Relaxed surfaces of AgPaO3 (Pnma)

Miller indices refer to the conventional cell with roughly a = 6.0 Å, b = 8.4 Å, c = 5.9 Å. A slab's termination, or an adsorbate's site, needn't be the most stable one. Unless it was free, the lattice is the bulk crystal's, which may come from another functional.

A (121) slab (16 Ag, 48 O and 16 Pa atoms), relaxed in r2SCAN with the first 32 atoms held:
80
Lattice="8.3671 0 0 -0.2392 11.8589 0 0 0 26.9475" pbc="T T F"
O 6.399 2.983 11.376
Ag 2.194 0.088 11.949
Ag 6.393 0.099 11.938
Pa 0.12 3.011 11.991
Pa 4.303 3.011 11.991
Ag 2.214 5.923 12.045
Ag 6.412 5.933 12.034
O 6.271 8.325 11.967
Pa 0 8.94 11.991
Pa 4.184 8.94 11.991
O 2.096 9.556 12.016
O 2.207 3.038 12.607
O 4.577 4.898 13.074
O 0.477 7.155 13.143
O 8.13 1.203 13.165
O 4.739 10.635 13.268
O 7.932 4.296 13.679
O 4.78 1.869 13.782
O 3.827 7.776 13.805
O 8.093 10.033 13.873
O 2.335 0.034 14.34
O 2.207 5.375 14.932
Ag 2.089 9.009 14.903
Ag 6.258 8.998 14.914
Pa 0.239 0.062 14.956
Pa 4.423 0.062 14.956
Ag 2.348 2.984 14.999
Ag 6.517 2.973 15.009
Pa 0.12 5.991 14.956
Pa 4.303 5.991 14.956
O 6.399 6.607 14.98
O 6.511 0.089 15.572
O 7.607 10.282 7.936
O 3.487 1.672 8.093
O 0.004 4.115 8.081
O 4.332 7.771 8.094
Ag 5.973 9.041 8.115
Ag 1.795 2.919 8.189
O 2.119 5.997 8.443
O 6.324 0.689 8.947
O 1.912 11.12 8.941
Ag 6.756 2.896 8.968
Ag 2.282 8.841 9.045
Pa 4.187 0.112 9.071
Pa 0.094 5.911 9.068
Pa 4.175 6.023 9.083
Pa -0.184 11.784 9.063
O 6.328 5.894 9.397
O 0.359 7.762 10.101
O 3.915 4.259 10.193
O 4.441 10.24 10.192
O 0.59 1.586 10.311
O 3.701 7.185 10.838
O 0.44 4.849 10.905
O 7.86 10.717 10.903
O 4.014 1.129 10.974
O 0.528 1.944 15.974
O 4.81 4.214 16.045
O 3.863 10.082 16.042
O 0.602 7.746 16.109
O 3.952 1.486 16.637
O 8.229 4.691 16.756
O 3.944 7.169 16.846
O 0.388 10.672 16.754
O 6.342 9.037 17.551
Pa 0.355 2.96 17.877
Pa 4.487 3.148 17.884
Ag 2.021 6.09 17.902
Pa 0.129 8.909 17.864
Pa 4.209 9.021 17.879
Ag 6.154 0.177 17.979
O 6.585 2.383 18
O 2.391 3.812 18.006
O 2.184 8.935 18.505
Ag 2.747 0.153 18.759
Ag 6.697 5.891 18.832
O 1.055 1.4 18.854
O -0.029 7.16 18.853
O 4.299 10.817 18.866
O 5.063 4.649 19.012

A (101) slab (12 Ag, 36 O and 12 Pa atoms), relaxed in r2SCAN:
60
Lattice="8.3671 0 0 0 8.4072 0 0 0 28.1955" pbc="T T F"
Ag 1.632 6.305 7.875
O 8.225 4.74 8.01
O 8.225 7.871 8.01
Ag 6.643 6.305 8.154
O 2.516 4.56 9.388
O 4.858 6.305 9.373
O 2.516 8.051 9.388
O 0.486 2.102 9.487
Pa 0.283 0.036 9.878
Pa 0.283 4.168 9.878
Pa 4.437 4.228 9.987
Pa 4.437 8.382 9.987
O 4.03 2.102 10.135
O 6.425 0.327 10.425
O 6.425 3.877 10.425
O 0.187 6.305 10.562
Ag 2.459 2.102 11.937
Ag 2.256 6.305 11.888
O 0.746 0.463 12.002
O 0.746 3.741 12.002
O 4.006 4.698 12.029
Ag 6.78 6.305 12.006
O 4.006 7.913 12.029
Ag 6.705 2.102 12.065
O 4.761 2.102 13.499
O 6.622 4.615 13.646
O 6.622 7.995 13.646
O 0.888 6.305 13.83
Pa 0.359 0 14.098
Pa 4.542 0 14.098
Pa 0.359 4.204 14.098
Pa 4.542 4.204 14.098
O 8.197 2.102 14.365
O 2.463 0.412 14.55
O 2.463 3.792 14.55
O 4.323 6.305 14.697
Ag 2.379 6.305 16.13
O 5.078 0.494 16.166
Ag 2.305 2.102 16.189
O 5.078 3.709 16.166
O 8.338 4.666 16.194
O 8.338 7.945 16.194
Ag 6.829 2.102 16.308
Ag 6.626 6.305 16.258
O 0.531 2.102 17.634
O 2.66 4.531 17.771
O 2.66 8.08 17.771
O 5.055 6.305 18.06
Pa 4.647 0.025 18.209
Pa 4.647 4.179 18.209
Pa 0.434 4.239 18.317
Pa 0.434 8.371 18.317
O 0.231 6.305 18.708
O 6.569 0.356 18.808
O 4.227 2.102 18.823
O 6.569 3.847 18.808
Ag 2.441 2.102 20.041
O 0.86 0.536 20.185
O 0.86 3.667 20.185
Ag 7.452 2.102 20.32

A (010) slab (8 Ag, 24 O and 8 Pa atoms), relaxed in r2SCAN:
40
Lattice="5.8313 0 0 0 6.0004 0 0 0 32.3145" pbc="T T F"
O 5.094 0.146 7.997
Ag 2.986 5.925 8.126
O 1.555 4.519 9.224
O 1.706 1.537 9.306
Pa 0.04 0.096 9.8
Pa 2.93 3.093 9.967
O 4.501 1.748 10.438
O 4.285 4.644 10.484
O 0.682 0.036 11.906
Ag 2.965 5.984 11.926
O 2.216 3.045 12.003
Ag 5.783 2.974 11.959
O 4.095 1.141 13.609
O 4.658 4.139 13.638
Pa 0.022 5.916 14.021
Pa 2.909 2.914 14.09
O 1.169 1.685 14.534
O 1.752 4.698 14.524
O 5.25 5.727 16.129
Ag 2.92 0.008 16.158
O 3.497 2.726 16.185
Ag 5.827 3.008 16.156
O 1.163 1.698 17.791
O 1.747 4.685 17.781
Pa 0.007 5.914 18.225
Pa 2.894 2.916 18.293
O 4.089 1.139 18.677
O 4.652 4.141 18.705
O 0.7 0.045 20.311
O 2.234 3.036 20.408
Ag 5.782 2.984 20.388
Ag 2.964 5.974 20.355
O 4.461 1.644 21.83
O 4.246 4.749 21.877
Pa 5.817 0.092 22.348
Pa 2.875 3.096 22.514
O 1.21 4.537 23.009
O 1.36 1.519 23.091
Ag 5.761 2.925 24.189
O 3.653 3.146 24.317

A (100) slab (8 Ag, 24 O and 8 Pa atoms), relaxed in r2SCAN:
40
Lattice="5.8313 0 0 0 8.4072 0 0 0 26.9252" pbc="T T F"
O 1.673 4.525 7.949
O 1.673 8.086 7.949
Ag 2.983 6.305 8.273
O 5.171 6.305 8.635
O 0.41 2.102 8.901
Pa 0.06 4.261 8.991
Pa 0.06 8.35 8.991
Ag 2.693 2.102 9.193
O 4.112 0.438 10.102
O 4.112 3.765 10.102
O 1.131 4.592 10.861
O 1.131 8.019 10.861
O 3.549 6.305 11.841
Ag 0.051 2.102 11.92
Pa 2.962 4.221 11.951
Pa 2.962 8.389 11.951
O 2.407 2.102 12.123
Ag 0.062 6.305 12.135
O 4.719 0.427 13.151
O 4.719 3.777 13.151
O 1.803 4.631 13.774
O 1.803 7.98 13.774
Ag 2.978 2.102 14.79
O 5.323 6.305 14.802
Pa 0.047 0.018 14.974
Pa 0.047 4.186 14.974
Ag 2.967 6.305 15.005
O 0.634 2.102 15.084
O 4.047 0.388 16.064
O 4.047 3.815 16.064
O 1.196 4.642 16.823
O 1.196 7.969 16.823
Ag 5.609 6.305 17.733
Pa 2.976 0.057 17.934
Pa 2.976 4.147 17.934
O 3.325 6.305 18.024
O 2.255 2.102 18.29
Ag 0.067 2.102 18.653
O 4.589 0.321 18.976
O 4.589 3.883 18.976

A (001) slab (8 Ag, 24 O and 8 Pa atoms), relaxed in r2SCAN:
40
Lattice="6.0004 0 0 0 8.4072 0 0 0 26.559" pbc="T T F"
O 4.101 4.299 8.171
O 4.101 8.312 8.171
O 0.146 2.102 8.293
Ag 3.014 6.305 8.705
Ag 3.082 2.102 8.757
O 0.434 6.305 8.843
Pa 5.908 0.055 8.958
Pa 5.908 4.149 8.958
O 1.732 0.382 10.033
O 1.732 3.822 10.033
O 4.884 0.342 10.868
O 4.884 3.862 10.868
O 3.206 6.305 11.244
Pa 2.96 4.22 11.818
Pa 2.96 8.391 11.818
Ag 0.145 2.102 11.854
Ag 5.742 6.305 11.879
O 2.761 2.102 12.346
O 1.144 4.669 12.926
O 1.144 7.941 12.926
O 4.145 4.669 13.633
O 4.145 7.941 13.633
O 5.761 2.102 14.213
Ag 3.145 2.102 14.705
Pa 5.96 4.22 14.741
Ag 2.741 6.305 14.68
Pa 5.96 8.391 14.741
O 0.206 6.305 15.315
O 1.884 0.342 15.691
O 1.884 3.862 15.691
O 4.732 0.382 16.526
O 4.732 3.822 16.526
Pa 2.907 0.055 17.601
Pa 2.907 4.149 17.601
O 3.434 6.305 17.716
Ag 0.082 2.102 17.802
Ag 0.014 6.305 17.854
O 3.146 2.102 18.266
O 1.101 4.299 18.388
O 1.101 8.312 18.388

A (130) slab (20 Ag, 60 O and 20 Pa atoms), relaxed in r2SCAN with the first 36 atoms held:
100
Lattice="5.8313 0 0 0 19.8678 0 0 0 28.3616" pbc="T T F"
O 4.072 4.564 11.931
O 1.76 15.02 12.175
Pa 2.916 6.376 12.276
Pa 0 16.31 12.276
O 4.072 17.601 12.378
O 1.76 8.188 12.622
O 3.511 12.525 12.828
Ag 2.926 2.681 12.87
O 0.595 2.946 12.994
Ag 0.01 12.79 12.952
O 4.675 7.283 13.2
O 1.156 17.738 13.444
Pa 0 9.095 13.546
Pa 2.916 19.029 13.546
O 4.675 0.451 13.648
O 1.156 10.907 13.892
Ag 5.821 5.399 14.14
O 5.236 15.243 14.098
Ag 2.905 15.508 14.222
O 2.321 5.664 14.264
O 4.072 10.001 14.47
O 1.76 0.589 14.714
Pa 0 1.879 14.816
Pa 2.916 11.813 14.816
O 4.072 3.17 14.917
O 1.76 13.625 15.161
Ag 2.926 8.118 15.409
O 3.511 17.962 15.367
O 0.595 8.383 15.533
Ag 0.01 18.227 15.491
O 4.675 12.719 15.74
O 1.156 3.307 15.983
Pa 2.916 4.597 16.085
Pa 0 14.531 16.085
O 4.675 5.888 16.187
O 1.156 16.343 16.431
O 0.029 17.133 7.279
O 1.936 7.129 7.35
Ag 5.017 2.555 8.018
O 4.375 0.576 8.058
Ag 0.65 5.76 8.122
Ag 1.219 15.711 8.175
Pa 3.092 8.208 8.535
O 4.721 9.45 8.503
Pa 5.527 18.565 8.594
O 1.332 0.058 8.69
O 5.219 4.427 8.993
Ag 2.956 4.539 9.348
O 2.345 14.425 9.27
O 1.758 9.606 9.386
Pa 2.929 0.854 9.778
Pa 0.012 10.833 9.834
O 3.785 18.716 9.806
O 4.285 12.11 9.856
O 1.755 2.746 9.96
O 3.408 6.977 10.159
Ag 2.727 16.833 10.407
O 0.456 17.599 10.451
O 4.657 1.825 10.769
O 1.28 12.065 10.948
Pa 0.027 3.642 11.024
Pa 2.978 13.589 10.97
O 4.681 14.914 11.169
O 1.215 5.375 11.405
O 5.171 9.807 11.559
Ag 2.827 10.117 11.744
Ag 5.794 19.773 11.658
O 2.267 0.314 11.777
O 5.183 0.725 16.585
Ag 5.743 10.791 16.618
Ag 2.878 1.135 16.703
O 2.255 11.101 16.803
O 4.13 15.533 16.956
O 1.766 5.994 17.193
Pa 2.943 17.265 17.338
Pa 0.062 7.319 17.391
O 4.196 8.843 17.413
O 1.741 19.082 17.593
O 3.372 3.308 17.91
Ag 5.642 4.075 17.955
O 0.492 13.93 18.203
O 4.671 18.162 18.402
O 1.37 8.798 18.506
Pa 2.928 10.075 18.528
Pa 0.014 0.186 18.584
O 0.869 2.192 18.555
O 4.673 11.302 18.975
Ag 0.04 16.369 19.014
O 5.26 6.483 19.092
O 2.304 16.481 19.369
O 4.247 0.982 19.671
Pa 2.611 2.343 19.768
Pa 0.176 12.7 19.826
O 1.805 11.458 19.858
Ag 4.134 5.197 20.187
Ag 3.566 15.148 20.239
O 1.459 0.464 20.304
Ag 2.102 18.353 20.344
O 4.852 13.779 21.011
O 2.945 3.775 21.083

A (231) slab (24 Ag, 72 O and 24 Pa atoms), relaxed in r2SCAN with the first 49 atoms held:
120
Lattice="11.8613 0 0 -2.6981 12.8352 0 0 0 28.8551" pbc="T T F"
O 10.18 5.16 11.955
Ag 0.308 12.1 12.117
Ag 6.14 11.989 12.241
O 8.534 12.063 12.155
O 7.34 6.227 12.253
O 1.211 6.002 12.506
Pa 3.177 10.018 12.666
Pa 9.107 10.018 12.666
O 7.84 1.199 12.825
O 1.711 0.974 13.078
Ag 0.213 8.047 13.09
Ag 6.046 7.936 13.214
O 9.681 7.973 13.176
O 10.733 2.042 13.376
O 4.808 1.225 13.547
O 3.022 3.768 13.517
Pa 3.092 5.949 13.632
Pa 9.023 5.949 13.632
O 3.162 8.129 13.747
O 1.377 10.672 13.717
O 7.313 9.856 13.887
Ag 0.139 3.961 14.049
O 8.365 3.924 14.087
Ag 5.972 3.85 14.174
O 4.473 10.923 14.186
O -1.656 10.698 14.438
Pa 3.008 1.879 14.598
Pa 8.938 1.879 14.598
O 4.974 5.895 14.757
O -1.155 5.67 15.01
Ag -2.654 12.743 15.022
Ag 3.179 12.632 15.147
O 6.814 12.669 15.108
O 7.866 6.738 15.308
O 0.156 8.464 15.449
O 1.941 5.921 15.479
O 1.208 2.533 15.649
Pa 0.225 10.645 15.564
Pa 6.156 10.645 15.564
O 0.295 12.825 15.679
O 7.144 1.716 15.82
O 5.498 8.62 16.02
Ag 9.133 8.657 15.981
O 4.304 2.784 16.118
Ag 3.105 8.546 16.106
O 10.037 2.559 16.37
Pa 0.141 6.575 16.53
Pa 6.072 6.575 16.53
O 2.107 10.591 16.69
O 7.437 12.583 7.508
O 2.724 1.709 7.794
Ag 9.264 11.734 7.935
O 1.538 8.841 8.369
Ag 3.344 9.786 8.375
O -0.716 11.047 8.427
O 5.185 10.684 8.501
Ag 2.284 3.57 8.592
Pa 8.817 0.031 8.913
Pa 2.996 0.161 8.993
O 1.734 5.356 9.516
O 5.788 7.305 9.615
O 7.167 0.876 9.761
O 7.832 4.978 9.765
Pa 0.243 9.451 9.767
Pa 6.261 9.365 9.867
O -0.565 7.3 10.049
Ag 3.012 7.292 10.041
O 1.23 11.454 10.001
O 1.246 0.557 10.158
O 10.06 1.402 10.19
Ag 9.035 3.273 10.211
O 6.893 11.341 10.215
Ag 9.03 6.978 10.275
O 4.199 1.353 10.472
Pa 6.103 5.389 10.73
Pa 0.101 5.376 10.763
O 8.052 8.988 10.918
O 0.536 3.312 11.231
Ag 2.95 3.033 11.301
O 1.816 8.977 11.288
O -1.01 10.074 11.416
O 6.011 3.434 11.619
O 4.985 9.372 11.559
Pa -0.058 1.243 11.666
Pa 5.999 1.228 11.681
O 4.297 5.91 11.747
O 3.33 11.94 11.781
O 7.899 10.355 16.915
Ag 3.141 4.571 17.098
O 6.503 4.65 17.116
O 4.888 11.501 17.168
O 11.653 0.313 17.39
Pa -0.037 2.563 17.425
O -0.98 10.783 17.416
Pa 6.027 2.492 17.527
O 0.181 4.739 17.554
O 10.163 7.253 17.636
O 4.141 6.721 17.723
O 1.318 7.518 18.105
O 5.174 0.303 18.163
Ag 3.164 1.139 18.391
O 7.175 7.431 18.407
Pa 3.231 11.224 18.405
Pa 9.125 11.348 18.392
O 1.383 2.198 18.743
O 7.702 2.028 18.793
O 4.363 9.409 18.926
Ag 6.55 9.581 18.944
O 4.83 3.09 19.033
Ag 8.918 0.402 19.06
Pa 9.037 7.339 19.339
Pa 3.034 7.748 19.285
Ag 8.61 3.747 19.432
Ag -0.09 9.563 19.44
O 1.984 9.891 19.549
O 7.447 11.608 19.518
O 9.603 9.396 19.602
Ag 3.91 4.656 19.94
O 9.301 5.564 20.096
O 3.177 6.433 20.735

A (131) slab (20 Ag, 60 O and 20 Pa atoms), relaxed in r2SCAN with the first 37 atoms held:
100
Lattice="8.3671 0 0 3.8248 15.1021 0 0 0 27.5503" pbc="T T F"
O 7.932 2.135 11.6
O 8.844 5.044 11.635
Pa 4.064 12.834 12.02
Pa 8.248 12.834 12.02
O 3.827 5.523 12.406
O 4.739 8.431 12.441
Ag 2.348 0.59 12.636
Ag 6.517 0.577 12.644
O 10.335 12.741 12.629
O 7.891 10.832 12.816
O 8.093 7.723 12.916
O 2.207 2.947 13.04
Pa 4.303 3.546 13.184
Pa 8.487 3.546 13.184
O 6.399 4.145 13.329
O 4.338 14.472 13.453
O 4.541 11.363 13.552
Ag 2.089 6.516 13.725
Ag 6.258 6.503 13.733
O 10.463 9.454 13.739
O 7.692 13.764 13.928
O 4.78 1.57 13.963
Pa 4.184 9.36 14.348
Pa 8.367 9.36 14.348
O 8.13 2.049 14.734
O 9.042 4.957 14.769
O 6.271 9.267 14.957
Ag 6.278 12.205 14.972
Ag 10.476 12.218 14.964
O 3.827 7.358 15.144
O 4.029 4.249 15.244
O 10.335 14.576 15.368
Pa 0.239 0.072 15.512
Pa 4.423 0.072 15.512
O 2.335 0.671 15.657
O 8.641 10.998 15.781
O 8.844 7.889 15.88
O 3.626 12.405 8.027
O 10.264 10.076 8.105
O 6.331 10.791 8.224
Ag 2.062 6.905 8.35
Ag 6.971 12.837 8.364
Ag 10.096 13.393 8.537
O 8.164 14.559 8.46
Pa 4.039 10.589 8.566
O 8.54 7.818 8.674
O 8.893 2.95 8.933
Pa 8.328 9.963 8.852
O 6.373 1.42 9.159
Ag 2.064 4.27 9.341
O 4.319 8.683 9.269
O 3.594 5.713 9.353
Pa 4.362 1.094 9.723
Pa 8.475 1.198 9.735
O 2.271 0.955 10.143
O 8.809 11.638 10.135
Ag 6.422 4.044 10.445
O 11.924 14.391 10.533
O 6.299 6.352 10.647
O 7.668 9.102 10.621
O 3.822 11.158 10.654
Pa 4.175 7.033 10.85
Pa 8.331 7.02 10.894
O 4.586 2.737 11.112
O 2.03 7.647 11.097
O 8.606 14.834 11.322
Ag 10.324 9.985 11.468
Ag 5.964 10.231 11.512
O 6.162 12.917 11.465
Ag 2.138 3.056 15.945
Ag 6.387 3.234 15.942
O 6.363 5.753 16.084
O 4.599 13.248 16.229
O 3.745 10.465 16.262
Pa 4.24 5.922 16.71
Pa 8.503 5.945 16.687
O 4.935 1.652 17.009
O 8.036 13.593 17.036
O 2.201 5.683 17.219
O 8.411 3.701 17.462
O 8.251 0.724 17.669
Ag 6.574 8.646 17.689
O 6.405 10.964 17.83
Pa 8.531 11.59 17.811
Pa 4.332 11.76 17.808
O 4.447 7.526 17.974
Ag 2.605 8.655 18.128
O 10.586 12.377 18.067
Ag 10.205 14.57 18.412
O 4.61 4.253 18.539
O 7.845 6.731 18.481
O 9.283 9.905 18.467
Pa 8.599 2.324 18.928
Pa 4.544 2.273 18.996
Ag 6.278 5.515 19.094
O 2.27 2.34 19.188
O 4.925 13.058 19.175
Ag 6.616 14.256 19.211
O 4.521 0.361 19.558
O 6.7 2.458 19.713
